Relaxed structures from a DFT study of Ga on Al's site at the threading screw (c-type) dislocation in AlN (P63mc)

They can include metastable forms and reference structures, such as a clean host or a free molecule. Learned potentials proposed many of the starting structures, and made any amorphous part.

The defect in the dipole's cell (Al335GaN336), relaxed in r2SCAN:
672
Lattice="17.0646 -18.8737 2.4891 20.2065 18.8737 -2.4891 0 0 9.9566" pbc="T T T"
N 26.644 11.683 -1.416
N 17.381 11.668 -1.331
N 15.85 14.319 -1.324
N 20.461 11.691 -1.205
N 23.554 11.694 -1.235
N 18.912 14.403 -1.1
Al 14.23 9.885 -1.023
N 22.008 14.403 -1.049
Al 26.671 9.881 -0.872
Al 15.802 7.22 -0.823
Al 17.354 9.879 -0.766
Al 15.8 12.533 -0.827
N 20.451 17.108 -0.796
Al 25.116 7.191 -0.744
Al 20.455 9.886 -0.653
Al 23.561 9.888 -0.689
Al 25.119 12.579 -0.674
Al 17.348 4.502 -0.555
Al 18.902 7.187 -0.646
Al 22.009 7.189 -0.619
Al 18.901 12.582 -0.624
Al 22.009 12.584 -0.574
Al 20.455 4.495 -0.464
Al 23.572 4.492 -0.517
Al 17.339 15.27 -0.518
Al 20.454 15.277 -0.39
Al 18.905 1.808 -0.228
Al 22.018 1.805 -0.218
N 4.912 4.507 -0.109
N 31.184 1.859 -0.007
Al 23.524 -0.884 0.118
Al 1.799 0.885 0.088
Al 4.896 0.884 0.089
Al 35.955 0.883 0.135
N 7.979 4.615 0.096
Al 14.12 -0.922 0.201
Al 7.939 0.928 0.25
N 9.334 2.075 0.173
N 32.831 4.518 0.212
Al 26.564 -0.931 0.303
Al 32.76 0.925 0.258
N 9.598 7.205 0.402
Al 15.77 -3.579 0.496
Al 25.078 -3.597 0.531
Al 6.453 3.596 0.48
N 11.155 9.889 0.544
N 11.068 -4.5 0.602
N 11.159 4.503 0.588
N 29.783 -4.507 0.668
Al 29.682 -1.499 0.727
Al 11.063 1.5 0.673
N 29.709 4.504 0.684
Al 12.668 -3.527 0.826
Al 7.978 6.349 0.807
N 12.71 7.203 0.76
Al 26.599 -6.348 0.894
Al 31.311 3.53 0.9
Al 9.447 3.772 0.882
N 28.188 7.193 0.883
N 14.259 9.897 0.879
Al 28.07 -3.771 0.952
N 12.873 1.96 1.039
N 26.633 9.878 1.028
N 7.979 -4.485 1.057
N 31.497 -1.958 1.109
N 26.617 4.49 1.126
N 14.282 4.552 1.097
N 15.817 7.209 1.077
N 17.363 9.896 1.133
N 15.81 12.594 1.068
Al 11.132 -6.283 1.18
N 9.562 -1.736 1.223
Al 11.118 6.303 1.167
N 25.082 7.189 1.152
N 20.451 9.894 1.247
N 23.542 9.896 1.211
N 25.092 12.596 1.228
Al 9.574 -8.988 1.321
Al 29.738 -6.302 1.269
N 4.902 -4.475 1.347
N 28.187 1.749 1.284
N 17.346 4.472 1.345
Al 29.78 6.283 1.283
N 18.902 7.181 1.254
N 21.995 7.184 1.282
Al 12.672 8.996 1.318
N 18.907 12.605 1.275
N 21.999 12.602 1.326
N 20.443 4.472 1.438
N 23.541 4.476 1.386
N 17.352 15.312 1.375
Al 9.566 -3.617 1.512
N 6.429 -1.774 1.528
Al 28.222 8.983 1.468
Al 14.221 11.686 1.473
N 20.451 15.304 1.508
Al 8.017 -6.299 1.552
Al 31.331 -3.684 1.612
N 34.403 -1.746 1.632
N 15.77 1.747 1.581
N 25.064 1.775 1.573
Al 28.204 3.626 1.585
Al 12.704 3.68 1.559
Al 14.236 6.343 1.575
Al 26.661 6.3 1.641
Al 15.787 9.004 1.621
N 3.35 -1.769 1.668
N 18.88 1.767 1.673
N 21.985 1.769 1.683
Al 25.105 8.984 1.72
Al 17.342 11.684 1.747
Al 26.653 11.652 1.666
Al 15.773 14.377 1.736
Al 17.335 6.295 1.814
Al 18.895 8.986 1.8
Al 22.001 8.988 1.835
Al 23.555 11.683 1.843
Al 6.469 -3.609 1.916
Al 15.773 3.605 1.916
Al 20.446 6.291 1.914
Al 23.554 6.293 1.864
Al 20.447 11.685 1.871
N 17.303 -0.931 1.994
N 20.424 -0.924 1.986
N 23.526 -0.931 2.023
N 1.794 0.926 1.989
N 4.899 0.931 1.995
N 35.943 0.933 2.03
Al 25.106 3.609 1.967
Al 18.886 14.382 1.975
Al 22.002 14.378 2.027
Al 3.358 -3.6 2.076
N 14.096 -0.976 2.121
N 7.944 0.942 2.115
Al 18.884 3.599 2.077
Al 21.995 3.6 2.093
Al 7.882 -0.885 2.224
N 26.566 -0.941 2.166
Al 32.774 -0.939 2.25
Al 10.671 -0.716 2.203
Al 29.316 0.741 2.25
Al 14.137 0.946 2.189
N 32.735 0.981 2.176
N 18.866 -14.375 2.33
N 18.873 -3.611 2.263
N 21.986 -3.613 2.283
Al 4.893 -0.91 2.336
Al 17.317 0.909 2.338
Al 26.518 0.887 2.275
Al 20.442 17.07 2.275
N 15.743 -14.372 2.422
N 20.43 -6.295 2.442
N 15.753 -3.617 2.391
N 25.097 -3.622 2.436
Al 1.798 -0.908 2.375
Al 35.955 -0.907 2.374
Al 20.43 0.909 2.372
Al 23.525 0.91 2.365
N 10.973 1 2.435
N 6.471 3.622 2.386
N 17.314 -11.686 2.514
N 20.425 -11.679 2.484
N 18.874 -8.989 2.521
N 17.319 -6.298 2.494
N 23.544 -6.303 2.54
N 29.569 -0.98 2.468
N 23.522 -11.647 2.605
N 15.767 -8.999 2.633
N 21.98 -8.978 2.555
N 14.201 -11.672 2.692
N 25.099 -8.996 2.737
N 14.209 -6.337 2.692
N 12.638 -3.68 2.731
Al 15.743 -1.767 2.73
Al 18.87 -1.781 2.668
Al 21.976 -1.782 2.688
Al 3.35 1.783 2.674
N 9.552 3.698 2.741
N 8.024 6.327 2.707
N 26.646 -6.326 2.794
N 28.178 -3.695 2.811
Al 25.056 -1.786 2.817
Al 6.433 1.786 2.774
Al 34.384 1.77 2.781
N 31.285 3.685 2.804
Al 17.315 -15.293 2.874
Al 20.419 -15.295 2.854
N 12.642 -8.989 2.887
Al 20.429 -4.478 2.917
Al 14.208 -15.292 3.041
Al 18.875 -12.596 3.032
N 11.076 -11.674 2.996
Al 17.329 -4.478 2.969
Al 23.53 -4.485 3.005
Al 9.491 1.852 3.046
Al 4.906 4.486 2.967
Al 15.773 -12.594 3.134
Al 21.969 -12.587 3.08
Al 17.333 -9.897 3.145
Al 20.426 -9.887 3.109
Al 18.881 -7.184 3.073
Al 21.975 -7.177 3.101
N 11.084 -6.3 3.081
Al 28.115 -1.847 3.11
N 11.159 6.279 3.068
Al 23.513 -9.871 3.225
N 9.534 -8.987 3.219
Al 15.791 -7.203 3.195
N 29.777 -6.284 3.17
Al 14.243 -4.537 3.178
Al 7.976 4.524 3.227
N 29.735 6.303 3.185
N 12.71 8.974 3.218
Al 14.231 -9.887 3.326
Al 25.068 -7.199 3.282
Al 26.6 -4.52 3.296
Al 12.727 -1.957 3.317
Al 32.89 4.538 3.251
Al 12.671 -12.58 3.379
N 9.424 -3.723 3.382
Al 31.371 1.961 3.385
N 28.192 8.992 3.368
N 14.265 11.677 3.37
Al 26.632 -9.878 3.475
Al 12.68 -7.2 3.479
N 7.957 -6.328 3.453
N 31.306 -3.569 3.505
N 12.671 3.525 3.457
N 28.068 3.729 3.454
N 14.251 6.273 3.47
N 26.607 6.334 3.542
Al 9.565 7.194 3.473
N 15.809 8.978 3.519
Al 11.123 -9.893 3.624
Al 28.183 -7.19 3.585
N 25.081 8.997 3.62
Al 11.124 9.89 3.624
N 17.369 11.68 3.642
N 26.636 11.672 3.567
N 15.836 14.385 3.618
Al 11.102 -4.511 3.667
Al 11.074 4.498 3.686
N 17.349 6.269 3.713
N 18.907 8.975 3.699
N 21.998 8.984 3.737
N 23.549 11.7 3.743
Al 9.567 -7.207 3.838
Al 29.696 -4.5 3.764
N 6.428 -3.576 3.826
N 10.964 -1.372 3.8
N 15.788 3.563 3.807
Al 29.745 4.512 3.751
N 20.446 6.273 3.814
N 23.535 6.279 3.766
Al 12.663 7.191 3.849
N 20.458 11.691 3.772
N 29.606 1.381 3.855
N 25.072 3.578 3.877
N 18.913 14.397 3.877
N 22.011 14.404 3.929
N 3.339 -3.572 3.975
N 18.887 3.572 3.975
N 21.983 3.572 3.992
Al 28.216 7.205 3.952
Al 14.227 9.885 3.957
N 7.903 -0.867 4.071
N 14.129 0.866 4.103
N 26.542 0.87 4.123
Al 26.662 9.878 4.11
Al 15.792 12.571 4.13
Al 7.967 -4.593 4.173
Al 9.287 -2.054 4.206
N 4.879 -0.876 4.235
N 32.808 -0.83 4.169
N 17.311 0.876 4.231
Al 14.199 4.488 4.151
Al 26.608 4.594 4.244
Al 15.777 7.191 4.154
Al 25.09 7.22 4.237
Al 17.341 9.881 4.208
N 20.472 17.106 4.176
Ga 31.099 -1.768 4.32
N 1.792 -0.878 4.274
N 35.952 -0.873 4.268
N 20.427 0.88 4.271
N 23.517 0.876 4.264
Al 12.464 1.767 4.261
Al 27.926 2.054 4.265
Al 18.887 7.186 4.33
Al 20.447 9.886 4.325
Al 23.552 9.897 4.29
Al 25.118 12.583 4.304
Al 4.901 -4.503 4.425
Al 17.316 4.493 4.42
Al 21.995 7.193 4.36
Al 18.898 12.578 4.354
Al 22.006 12.586 4.405
Al 20.435 4.496 4.514
Al 23.539 4.502 4.464
Al 17.35 15.264 4.461
N 15.808 -1.823 4.626
N 18.897 -1.81 4.567
N 22.01 -1.81 4.589
N 3.379 1.81 4.574
Al 15.711 1.802 4.601
Al 20.459 15.275 4.585
Al 6.431 -1.808 4.664
N 25.144 -1.811 4.719
Al 34.365 -1.804 4.661
N 6.516 1.809 4.675
Al 18.864 1.806 4.743
Al 25.065 1.809 4.708
N 34.451 1.833 4.677
N 17.31 -15.26 4.773
N 20.424 -15.261 4.755
N 20.446 -4.497 4.818
Al 3.345 -1.807 4.752
Al 21.978 1.807 4.766
N 14.192 -15.253 4.936
N 18.877 -12.577 4.932
N 17.335 -4.506 4.869
N 23.568 -4.501 4.909
N 9.697 1.857 4.903
N 4.938 4.498 4.87
N 15.761 -12.573 5.034
N 21.986 -12.57 4.981
N 17.33 -9.895 5.045
N 20.436 -9.883 5.01
N 18.886 -7.194 4.973
N 21.997 -7.186 5.002
N 28.311 -1.859 4.968
N 23.543 -9.875 5.124
N 15.79 -7.225 5.094
N 14.269 -4.613 5.074
Al 17.351 -0.882 5.066
Al 20.447 -0.884 5.064
Al 23.56 -0.881 5.108
Al 1.819 0.886 5.066
Al 4.934 0.881 5.078
Al 35.995 0.888 5.101
N 8.057 4.515 5.117
N 32.91 4.62 5.147
Al 17.307 -17.09 5.177
N 14.211 -9.875 5.224
N 25.111 -7.203 5.18
N 26.687 -4.519 5.186
N 12.914 -2.073 5.151
Al 14.309 -0.926 5.227
Al 26.747 -0.919 5.234
Al 8.127 0.923 5.179
N 31.556 2.077 5.217
N 12.651 -12.534 5.27
Al 18.893 -3.578 5.342
Al 32.957 0.937 5.292
Al 18.872 -14.394 5.408
N 26.669 -9.888 5.374
N 12.65 -7.203 5.381
Al 21.997 -3.579 5.36
N 9.611 7.193 5.371
Al 15.769 -14.394 5.501
N 11.091 -9.885 5.525
N 28.237 -7.201 5.484
Al 20.437 -6.276 5.521
Al 15.795 -3.595 5.458
Al 25.103 -3.58 5.526
Al 6.477 3.58 5.475
N 11.157 9.881 5.523
Al 17.332 -11.696 5.591
Al 20.426 -11.687 5.562
Al 18.884 -8.985 5.598
Al 21.978 -8.975 5.635
Al 17.343 -6.285 5.568
Al 23.539 -6.279 5.622
N 11.09 -4.5 5.567
N 11.179 4.5 5.579
Al 23.513 -11.67 5.693
Al 15.797 -9.001 5.713
N 9.538 -7.198 5.739
N 29.812 -4.498 5.659
Al 11.185 -1.498 5.651
Al 29.826 1.5 5.708
N 29.731 4.506 5.651
N 12.706 7.189 5.746
Al 14.235 -11.672 5.765
Al 25.081 -8.987 5.815
Al 14.27 -6.347 5.785
Al 9.58 3.527 5.803
Al 8.018 6.293 5.778
Al 26.641 -6.294 5.866
Al 12.801 -3.77 5.86
Al 28.206 -3.527 5.873
Al 31.445 3.773 5.934
N 28.187 7.209 5.854
N 14.262 9.879 5.856
Al 12.679 -8.993 5.964
N 9.375 -1.958 6.018
N 14.269 4.484 6.034
N 15.812 7.186 6.05
N 26.644 9.902 6.01
N 15.847 12.538 6.029
Al 11.124 -11.678 6.081
Al 11.131 -6.3 6.145
N 7.966 -4.549 6.077
N 28.014 1.96 6.078
N 26.608 4.555 6.148
N 25.079 7.212 6.137
N 17.371 9.872 6.107
N 12.685 1.737 6.199
Al 11.115 6.283 6.157
N 18.905 7.175 6.231
N 20.456 9.891 6.226
N 23.544 9.905 6.19
N 25.104 12.608 6.203
Al 9.574 -8.99 6.296
Al 29.738 -6.281 6.259
N 4.901 -4.469 6.325
N 31.348 -1.739 6.313
N 17.347 4.474 6.323
Al 29.778 6.303 6.25
N 21.997 7.184 6.261
Al 12.675 8.984 6.296
N 18.918 12.594 6.256
N 22.007 12.604 6.305
N 20.448 4.47 6.416
N 23.544 4.473 6.364
Al 28.229 8.997 6.447
Al 14.238 11.667 6.439
N 17.383 15.296 6.369
Al 9.544 -3.678 6.538
N 15.819 1.775 6.505
Al 12.682 3.617 6.489
Al 14.231 6.298 6.529
N 20.471 15.303 6.484
Al 8.011 -6.339 6.555
Al 31.315 -3.622 6.571
N 34.463 -1.775 6.562
N 6.478 -1.745 6.561
N 25.114 1.748 6.605
N 18.899 1.77 6.644
Al 28.186 3.678 6.608
Al 26.658 6.343 6.642
Al 15.788 8.985 6.593
Al 26.677 11.687 6.645
N 3.368 -1.765 6.653
N 22.004 1.767 6.667
Al 25.11 9.004 6.702
Al 17.363 11.651 6.724
Al 15.848 14.278 6.731
Al 17.338 6.293 6.792
Al 23.558 6.294 6.842
Al 18.902 8.976 6.778
Al 22.007 8.988 6.814
Al 23.567 11.691 6.821
Al 6.475 -3.603 6.895
Al 15.78 3.609 6.893
Al 25.115 3.605 6.947
Al 20.45 6.288 6.893
Al 20.459 11.681 6.85
N 17.349 -0.93 6.972
N 20.453 -0.925 6.964
N 23.572 -0.932 7.003
N 1.822 0.926 6.967
N 4.943 0.932 6.973
N 35.991 0.933 7.007
Al 18.915 14.371 6.956
Al 22.02 14.38 7.006
N 17.33 -17.059 7.076
Al 3.363 -3.597 7.057
N 14.303 -0.94 7.092
N 8.151 0.978 7.1
Al 18.891 3.6 7.052
Al 22.003 3.598 7.075
N 18.889 -3.611 7.242
N 26.775 -0.975 7.154
Al 8.111 -0.944 7.168
Al 11.577 0.718 7.181
Al 14.366 0.886 7.201
Al 26.745 0.945 7.221
N 32.949 0.944 7.155
N 18.882 -14.375 7.309
N 22.002 -3.613 7.26
Al 4.931 -0.908 7.318
Al 33.007 -0.884 7.262
Al 35.998 -0.908 7.349
Al 30.211 -0.709 7.252
Al 17.356 0.911 7.313
Al 23.565 0.908 7.348
Al 20.476 17.068 7.259
N 15.77 -14.361 7.4
N 20.439 -6.297 7.421
N 15.777 -3.62 7.364
N 25.12 -3.62 7.421
N 11.275 -0.998 7.413
Al 1.819 -0.907 7.354
Al 20.451 0.909 7.351
N 6.493 3.618 7.37
N 17.327 -11.681 7.492
N 20.438 -11.683 7.464
N 18.882 -8.989 7.499
N 21.991 -8.987 7.534
N 17.33 -6.3 7.469
N 23.553 -6.302 7.521
N 29.917 1.007 7.471
N 23.547 -11.678 7.589
N 15.777 -8.988 7.612
Al 18.898 -1.781 7.65
Al 3.377 1.783 7.648
N 14.225 -11.639 7.665
N 25.105 -9.004 7.712
N 14.226 -6.323 7.686
N 12.696 -3.695 7.719
Al 22.004 -1.783 7.663
Al 6.505 1.769 7.709
N 9.609 3.68 7.709
N 8.037 6.336 7.67
Al 20.436 -15.295 7.832
N 26.661 -6.34 7.756
N 28.234 -3.685 7.777
Al 15.815 -1.784 7.751
Al 25.13 -1.769 7.755
Al 34.46 1.79 7.802
N 31.342 3.7 7.794
Al 17.332 -15.292 7.852
N 12.647 -8.978 7.865
Al 17.343 -4.483 7.944
Al 20.441 -4.479 7.895
Al 4.917 4.478 7.948
Al 14.235 -15.272 8.003
Al 18.884 -12.596 8.011
N 11.089 -11.66 7.984
N 11.09 -6.275 8.047
Al 23.543 -4.48 7.987
Al 12.757 -1.85 8.024
Al 15.785 -12.583 8.109
Al 21.981 -12.596 8.061
Al 17.34 -9.893 8.124
Al 20.433 -9.89 8.087
Al 18.889 -7.185 8.051
Al 21.983 -7.182 8.079
Al 31.397 1.855 8.09
N 11.163 6.299 8.059
Al 23.526 -9.889 8.201
N 9.539 -8.967 8.197
Al 15.803 -7.197 8.182
N 29.783 -6.305 8.159
Al 14.273 -4.521 8.205
Al 26.628 -4.538 8.225
Al 8.004 4.536 8.156
N 29.739 6.283 8.15
N 12.712 8.983 8.195
Al 14.242 -9.867 8.306
Al 25.078 -7.205 8.252
Al 9.52 1.958 8.296
Al 32.918 4.525 8.278
N 28.196 8.981 8.347
N 14.269 11.671 8.341
Al 12.711 -12.524 8.365
N 7.997 -6.27 8.45
N 31.449 -3.73 8.44
N 9.576 -3.522 8.436
Al 28.145 -1.959 8.352
N 12.824 3.723 8.359
N 14.291 6.328 8.43
Al 26.635 -9.891 8.451
Al 12.684 -7.188 8.452
N 28.219 3.529 8.506
N 26.648 6.278 8.537
Al 9.566 7.196 8.456
N 15.822 8.993 8.495
Al 11.126 -9.877 8.605
Al 28.188 -7.199 8.567
Al 11.146 4.511 8.645
N 25.096 8.983 8.6
Al 11.122 9.882 8.602
Al 11.174 -4.495 8.665
Al 29.77 -4.514 8.726
Al 29.817 4.497 8.746
N 17.364 6.277 8.694
N 23.55 6.27 8.741
N 18.917 8.973 8.679
N 22.005 8.981 8.715
Al 9.585 -7.186 8.829
N 6.46 -3.56 8.786
N 29.909 -1.373 8.84
N 11.284 1.374 8.778
N 15.821 3.576 8.803
N 25.104 3.563 8.838
N 20.458 6.271 8.793
Al 12.68 7.204 8.816
Al 28.233 7.19 8.942
N 3.36 -3.57 8.956
N 14.345 0.868 9.049
N 18.91 3.572 8.952
N 22.006 3.571 8.973
Al 8.049 -4.485 9.131
N 8.12 -0.864 9.083
N 32.975 -0.868 9.11
N 26.755 0.866 9.136
Al 14.281 4.593 9.15
Al 31.591 -2.052 9.249
Al 9.784 -1.764 9.241
N 4.937 -0.875 9.211
N 36.001 -0.875 9.248
N 17.369 0.877 9.212
N 20.459 0.88 9.25
N 23.574 0.875 9.241
Al 12.961 2.055 9.184
Al 26.688 4.489 9.2
N 1.82 -0.878 9.252
Al 28.409 1.774 9.307
Al 4.932 -4.491 9.401
N 3.35 1.812 9.548
Al 6.538 -1.801 9.581
N 18.869 -1.808 9.55
N 21.982 -1.812 9.562
N 25.068 -1.827 9.649
N 6.439 1.825 9.605
Al 15.818 1.809 9.642
Al 25.171 1.801 9.626
N 20.438 -15.261 9.732
Al 3.384 -1.805 9.723
N 15.731 -1.808 9.653
Al 34.453 -1.807 9.691
N 34.369 1.813 9.704
N 17.325 -15.258 9.753
N 17.309 -4.497 9.847
N 20.43 -4.497 9.796
N 14.215 -15.248 9.908
N 18.879 -12.575 9.911
N 23.542 -4.509 9.886
N 12.549 -1.855 9.881
N 15.766 -12.566 10.01
N 21.989 -12.577 9.961
N 17.323 -9.885 10.024
N 20.432 -9.884 9.988
N 18.875 -7.189 9.952
N 21.985 -7.19 9.979
Al 20.428 -0.884 10.042
N 23.536 -9.883 10.098
N 15.765 -7.195 10.079
N 26.606 -4.619 10.122
N 14.19 -4.514 10.096
Al 17.314 -0.88 10.055
Al 17.335 -17.089 10.159
N 14.208 -9.87 10.205
N 25.085 -7.232 10.151
N 27.956 -2.082 10.184
N 12.665 -12.544 10.264
Al 18.876 -3.577 10.319
Al 21.98 -3.579 10.338
Al 18.882 -14.393 10.386
N 26.665 -9.89 10.353
N 12.636 -7.194 10.35
Al 15.782 -14.385 10.476
Al 20.428 -11.688 10.54
N 11.091 -9.884 10.503
N 28.222 -7.21 10.47
Al 20.428 -6.276 10.498
Al 17.333 -11.689 10.57
Al 18.88 -8.982 10.577
Al 21.973 -8.978 10.611
Al 17.331 -6.277 10.551
Al 23.527 -6.287 10.595
Al 23.517 -11.675 10.662
Al 15.787 -8.984 10.693
N 9.541 -7.191 10.726
Al 14.242 -11.668 10.752
Al 25.07 -9.003 10.792
Al 14.229 -6.293 10.758
Al 12.677 -8.983 10.943
Al 11.126 -11.681 11.054
N 17.3 -17.062 12.06
